Relaxed point defects in Hg4SSe3 (P3221)

Each is one defect in a periodic cell, named by the atoms that it adds and removes. Nearby atoms may have rearranged, and its site needn't be the most stable one. Unless it was free, the lattice is the bulk crystal's, which may come from another functional.

One Hg vacancy (Hg35S9Se27), relaxed in r2SCAN+rVV10:
71
Lattice="8.5455 0 -9.7195 -4.2728 7.4006 -9.7195 8.5455 14.8013 -9.7195" pbc="T T T"
Se 9.608 16.655 -24.277
Hg 7.521 14.739 -22.655
Hg 9.469 18.619 -22.706
S 7.749 16.587 -21.113
Se 9.612 12.972 -21.01
Se 11.776 16.741 -21.028
Hg 5.271 16.152 -19.862
Hg 4.891 8.165 -19.564
Hg 13.548 15.898 -19.465
Hg 6.978 19.595 -19.497
Hg 11.31 12.14 -19.359
Hg 7.063 12.254 -19.378
Hg 9.26 15.838 -19.389
Se 4.313 18.329 -18.012
Se 6.416 14.876 -17.94
Se 8.594 18.498 -17.899
Se 4.343 11.06 -17.799
Se 15.016 14.742 -17.788
S 6.321 7.394 -17.745
Se 12.764 11.025 -17.66
Se 8.588 11.108 -17.705
S 10.633 14.777 -17.732
Hg 4.899 13.725 -16.281
Hg 2.744 17.324 -16.32
Hg 4.86 6.33 -16.169
Hg 6.964 9.919 -16.21
Hg 2.733 9.968 -16.204
Hg 13.374 13.673 -16.212
Hg 9.05 13.816 -16.185
Hg 7.027 17.409 -16.242
Hg 11.206 10.175 -15.8
S 7.348 13.089 -14.663
Se 7.381 5.399 -14.552
S 3.245 5.572 -14.553
Se 3.152 12.947 -14.629
Se 5.271 16.636 -14.601
Se 9.586 16.605 -14.56
Se 1.034 9.147 -14.531
Se 5.251 9.16 -14.526
Se 11.677 12.892 -14.533
Se 9.473 8.864 -14.358
Hg 5.093 3.76 -12.991
Hg 5.094 11.131 -12.984
Hg 3.026 14.849 -12.975
Hg 7.271 14.822 -13.006
Hg 3.003 7.392 -12.948
Hg 0.868 11.063 -12.916
Hg 6.927 7.345 -12.848
Hg -1.444 7.35 -12.825
Se 8.313 9.547 -12.337
Se 9.543 12.968 -11.407
S 7.505 1.737 -11.333
Se 9.612 5.635 -11.342
Se 1.086 5.697 -11.317
Se 5.368 5.67 -11.319
S 3.236 9.177 -11.305
Se -1.118 9.328 -11.269
Se 5.224 12.987 -11.322
Hg 7.17 12.245 -9.909
Hg 7.162 4.811 -9.755
Hg 2.71 4.808 -9.631
Hg 4.724 8.402 -9.609
Hg 0.566 8.553 -9.584
Se 4.349 3.737 -8.067
S 6.328 7.426 -8.127
Se 2.126 7.558 -7.875
Hg 4.919 6.336 -6.48
Hg 2.794 2.598 -6.448
Hg 0.545 6.255 -6.43
S 3.313 5.572 -4.845
Hg 0.855 3.732 -3.245
